Relaxed structures: P63/mmc Ti2InN(0001) on Fm-3m ThO2(111)

12 cells of Ti2InN(0001) on 7 of ThO2(111), with [01-10] along [2-31]; the film is strained by −1.5% and −1.5% in the plane and +1.1% along its normal. The learned potential PET-MAD placed the film on the substrate, for up to three pairs of terminations. DFT then relaxed up to 6 Å on each side of the interface, with the rest of the substrate held and the rest of the film rigid, and the same atoms of each slab alone.

The interface (24 In, 24 N, 84 O, 42 Th and 48 Ti atoms), relaxed in r2SCAN+rVV10:
222
Lattice="-1.9762 10.2688 0 -7.9049 -6.8458 0 0 0 44.8" pbc="T T F"
O -5.933 -3.422 6.696
O -7.909 0.001 6.696
O -3.957 0.001 6.696
O -0.005 0.001 6.696
O -5.933 3.424 6.696
O -1.981 3.424 6.696
O -3.957 6.847 6.696
Th -7.908 -2.283 7.431
Th -3.955 -2.283 7.431
Th -5.931 1.14 7.431
Th -1.979 1.14 7.431
Th -7.908 4.563 7.431
Th -3.955 4.563 7.431
Th -1.979 7.986 7.431
O -7.906 -4.561 8.272
O -5.93 -1.138 8.272
O -1.977 -1.138 8.272
O -7.906 2.284 8.272
O -3.954 2.284 8.272
O -5.93 5.707 8.272
O -1.977 5.707 8.272
O -7.905 -2.282 9.782
O -3.952 -2.282 9.782
O -5.928 1.141 9.782
O -1.976 1.14 9.782
O -7.905 4.563 9.782
O -3.952 4.563 9.782
O -1.976 7.986 9.782
Th -7.907 -4.564 10.6
Th -5.931 -1.141 10.6
Th -1.978 -1.141 10.6
Th -7.907 2.282 10.6
Th -3.955 2.282 10.6
Th -5.931 5.705 10.6
Th -1.978 5.705 10.6
O -5.929 -3.423 11.417
O -7.905 0 11.417
O -3.952 0 11.417
O 0 0 11.417
O -5.929 3.423 11.417
O -1.976 3.423 11.417
O -3.952 6.846 11.417
O -7.905 -4.564 13.031
O -5.929 -1.141 13.031
O -1.976 -1.141 13.031
O -7.905 2.282 13.031
O -3.952 2.282 13.031
O -5.929 5.705 13.031
O -1.976 5.705 13.031
Th -5.929 -3.423 13.837
Th -7.905 0 13.837
Th -3.952 0 13.837
Th 0 0 13.837
Th -5.929 3.423 13.837
Th -1.976 3.423 13.837
Th -3.952 6.846 13.837
O -7.905 -2.282 14.644
O -3.952 -2.282 14.644
O -5.929 1.141 14.644
O -1.976 1.141 14.644
O -7.905 4.564 14.644
O -3.952 4.564 14.644
O -1.976 7.987 14.644
O -5.929 -3.423 16.258
O -7.905 0 16.258
O -3.952 0 16.258
O 0 0 16.258
O -5.929 3.423 16.258
O -1.976 3.423 16.258
O -3.952 6.846 16.258
Th -7.905 -2.282 17.064
Th -3.952 -2.282 17.064
Th -5.929 1.141 17.064
Th -1.976 1.141 17.064
Th -7.905 4.564 17.064
Th -3.952 4.564 17.064
Th -1.976 7.987 17.064
O -7.905 -4.564 17.871
O -5.929 -1.141 17.871
O -1.976 -1.141 17.871
O -7.905 2.282 17.871
O -3.952 2.282 17.871
O -5.929 5.705 17.871
O -1.976 5.705 17.871
O -7.9 -2.274 19.482
O -3.966 -2.272 19.488
O -5.938 1.142 19.482
O -1.976 1.141 19.451
O -7.907 4.547 19.488
O -3.937 4.57 19.488
O -1.972 7.979 19.482
Th -7.903 -4.586 20.287
Th -5.909 -1.139 20.281
Th -1.995 -1.132 20.286
Th -7.917 2.297 20.281
Th -3.934 2.294 20.286
Th -5.929 5.705 20.299
Th -1.984 5.686 20.282
O -5.947 -3.442 21.084
O -7.904 0 21.117
O -0.082 -0.029 21.089
O -3.937 0.085 21.089
O -5.902 3.416 21.084
O -1.91 3.366 21.09
O -3.96 6.872 21.083
O -5.696 -1.217 22.675
O -7.955 2.522 22.674
O -2.158 5.541 22.674
O -5.929 5.705 22.7
O -7.83 -4.68 22.794
O -2.115 -1.148 22.795
O -3.888 2.404 22.794
Th -5.929 -3.377 23.519
Th -7.903 0 23.471
Th -5.966 3.401 23.515
Th -3.914 6.823 23.516
Th -4.011 0.15 23.559
Th -1.816 3.399 23.56
Th -2.076 10.142 23.561
O -7.822 -2.208 24.043
O -6.033 1.176 24.04
O -1.952 7.876 24.04
O -1.976 1.14 24.84
O -4.208 -2.856 25.124
O -7.275 4.625 25.124
O -4.321 5.076 25.123
Ti -7.67 -1.79 26.243
Ti -6.468 1.098 26.241
Ti -1.672 7.546 26.236
Ti -3.53 1.67 26.447
Ti -0.739 2.222 26.449
Ti -5.587 -4.054 26.5
Ti -4.604 -1.224 26.469
Ti -1.653 -0.47 26.45
Ti -8.494 3.479 26.463
Ti -5.553 4.035 26.501
Ti -2.721 4.598 26.465
Ti -4.674 6.867 26.5
N -7.905 0 27.438
N -5.969 -2.302 27.543
N -6.88 2.828 27.536
N -2.963 6.321 27.537
N -6.936 -5.13 27.593
N -2.957 -1.693 27.593
N -4.931 0.56 27.556
N -3.946 3.407 27.593
N -1.002 3.994 27.552
N -5.929 5.703 27.646
N -1.971 9.143 27.557
N -1.978 1.144 27.662
Ti -6.293 -0.585 28.613
Ti -8.207 1.69 28.608
Ti -1.314 5.743 28.61
Ti -7.267 -3.404 28.666
Ti -4.29 -2.844 28.732
Ti -3.309 -0.013 28.712
Ti -0.309 0.569 28.717
Ti -5.276 2.258 28.664
Ti -2.309 2.876 28.714
Ti -7.254 4.551 28.731
Ti -4.267 5.139 28.734
Ti -3.271 7.994 28.664
In -5.601 -3.991 31.085
In -7.577 -1.709 31.085
In -4.613 -1.138 31.085
In -1.648 -0.568 31.085
In -6.589 1.144 31.085
In -3.625 1.714 31.085
In -0.66 2.285 31.085
In -8.565 3.426 31.085
In -5.601 3.996 31.085
In -2.637 4.567 31.085
In -4.613 6.849 31.085
In -1.649 7.419 31.085
Ti -7.25 -3.425 33.453
Ti -4.286 -2.855 33.453
Ti -6.262 -0.573 33.453
Ti -3.298 -0.003 33.453
Ti -0.334 0.568 33.453
Ti -8.239 1.709 33.453
Ti -5.274 2.28 33.453
Ti -2.31 2.85 33.453
Ti -7.25 4.561 33.453
Ti -4.286 5.132 33.453
Ti -1.322 5.702 33.453
Ti -3.298 7.984 33.453
N -6.922 -5.137 34.583
N -5.934 -2.285 34.583
N -2.969 -1.714 34.583
N -7.91 -0.003 34.583
N -4.946 0.568 34.583
N -1.981 1.138 34.583
N -6.922 2.85 34.583
N -3.957 3.42 34.583
N -0.993 3.991 34.583
N -5.934 5.702 34.583
N -2.969 6.272 34.583
N -1.981 9.125 34.583
Ti -5.604 -3.998 35.71
Ti -7.58 -1.716 35.71
Ti -4.616 -1.146 35.71
Ti -1.651 -0.575 35.71
Ti -6.592 1.136 35.71
Ti -3.628 1.707 35.71
Ti -0.663 2.277 35.71
Ti -8.568 3.418 35.71
Ti -5.604 3.989 35.71
Ti -2.64 4.559 35.71
Ti -4.616 6.841 35.71
Ti -1.651 7.411 35.71
In -7.252 -3.442 38.174
In -4.287 -2.871 38.174
In -6.264 -0.589 38.174
In -3.299 -0.019 38.174
In -0.335 0.552 38.174
In -8.24 1.693 38.174
In -5.275 2.263 38.174
In -2.311 2.834 38.174
In -7.252 4.545 38.174
In -4.287 5.116 38.174
In -1.323 5.686 38.174
In -3.299 7.968 38.174

The strained slab of P63/mmc Ti2InN(0001) alone (24 In, 24 N and 48 Ti atoms), relaxed in r2SCAN+rVV10:
96
Lattice="-1.9762 10.2688 0 -7.9049 -6.8458 0 0 0 25.6" pbc="T T F"
Ti -5.596 -3.99 6.921
Ti -7.573 -1.707 6.921
Ti -4.609 -1.137 6.921
Ti -1.644 -0.567 6.921
Ti -6.585 1.145 6.921
Ti -3.62 1.716 6.921
Ti -0.656 2.286 6.921
Ti -8.561 3.427 6.921
Ti -5.597 3.998 6.921
Ti -2.632 4.568 6.921
Ti -4.608 6.85 6.921
Ti -1.644 7.421 6.921
N -6.911 -5.131 8.037
N -5.922 -2.279 8.037
N -2.958 -1.708 8.037
N -7.899 0.003 8.037
N -4.934 0.574 8.037
N -1.97 1.144 8.037
N -6.91 2.855 8.037
N -3.946 3.426 8.037
N -0.982 3.997 8.037
N -5.922 5.708 8.037
N -2.958 6.278 8.037
N -1.97 9.131 8.037
Ti -7.24 -3.42 9.163
Ti -4.275 -2.849 9.163
Ti -6.251 -0.567 9.163
Ti -3.287 0.003 9.163
Ti -0.323 0.574 9.163
Ti -8.227 1.715 9.163
Ti -5.263 2.285 9.162
Ti -2.299 2.856 9.163
Ti -7.24 4.567 9.163
Ti -4.275 5.138 9.163
Ti -1.311 5.708 9.163
Ti -3.287 7.99 9.163
In -5.594 -3.985 11.562
In -7.57 -1.703 11.562
In -4.606 -1.132 11.562
In -1.642 -0.562 11.562
In -6.582 1.149 11.562
In -3.618 1.72 11.562
In -0.654 2.291 11.562
In -8.559 3.431 11.562
In -5.594 4.002 11.562
In -2.63 4.572 11.562
In -4.606 6.854 11.562
In -1.642 7.425 11.562
Ti -7.244 -3.42 13.93
Ti -4.279 -2.849 13.93
Ti -6.256 -0.567 13.93
Ti -3.291 0.003 13.93
Ti -0.327 0.574 13.93
Ti -8.232 1.715 13.93
Ti -5.268 2.285 13.93
Ti -2.303 2.856 13.93
Ti -7.244 4.567 13.93
Ti -4.279 5.138 13.93
Ti -1.315 5.708 13.93
Ti -3.291 7.99 13.93
N -6.915 -5.131 15.059
N -5.927 -2.279 15.059
N -2.962 -1.708 15.059
N -7.903 0.003 15.059
N -4.939 0.574 15.059
N -1.974 1.144 15.059
N -6.915 2.855 15.059
N -3.951 3.426 15.059
N -0.986 3.996 15.059
N -5.927 5.708 15.059
N -2.962 6.278 15.059
N -1.974 9.131 15.059
Ti -5.597 -3.993 16.187
Ti -7.573 -1.711 16.187
Ti -4.609 -1.14 16.187
Ti -1.645 -0.57 16.187
Ti -6.585 1.142 16.187
Ti -3.621 1.712 16.187
Ti -0.656 2.283 16.187
Ti -8.561 3.424 16.187
Ti -5.597 3.994 16.187
Ti -2.633 4.565 16.187
Ti -4.609 6.847 16.187
Ti -1.645 7.417 16.187
In -7.245 -3.436 18.65
In -4.28 -2.865 18.65
In -6.257 -0.583 18.65
In -3.292 -0.013 18.65
In -0.328 0.557 18.65
In -8.233 1.699 18.65
In -5.269 2.269 18.65
In -2.304 2.839 18.65
In -7.245 4.551 18.65
In -4.28 5.121 18.65
In -1.316 5.692 18.65
In -3.292 7.974 18.65
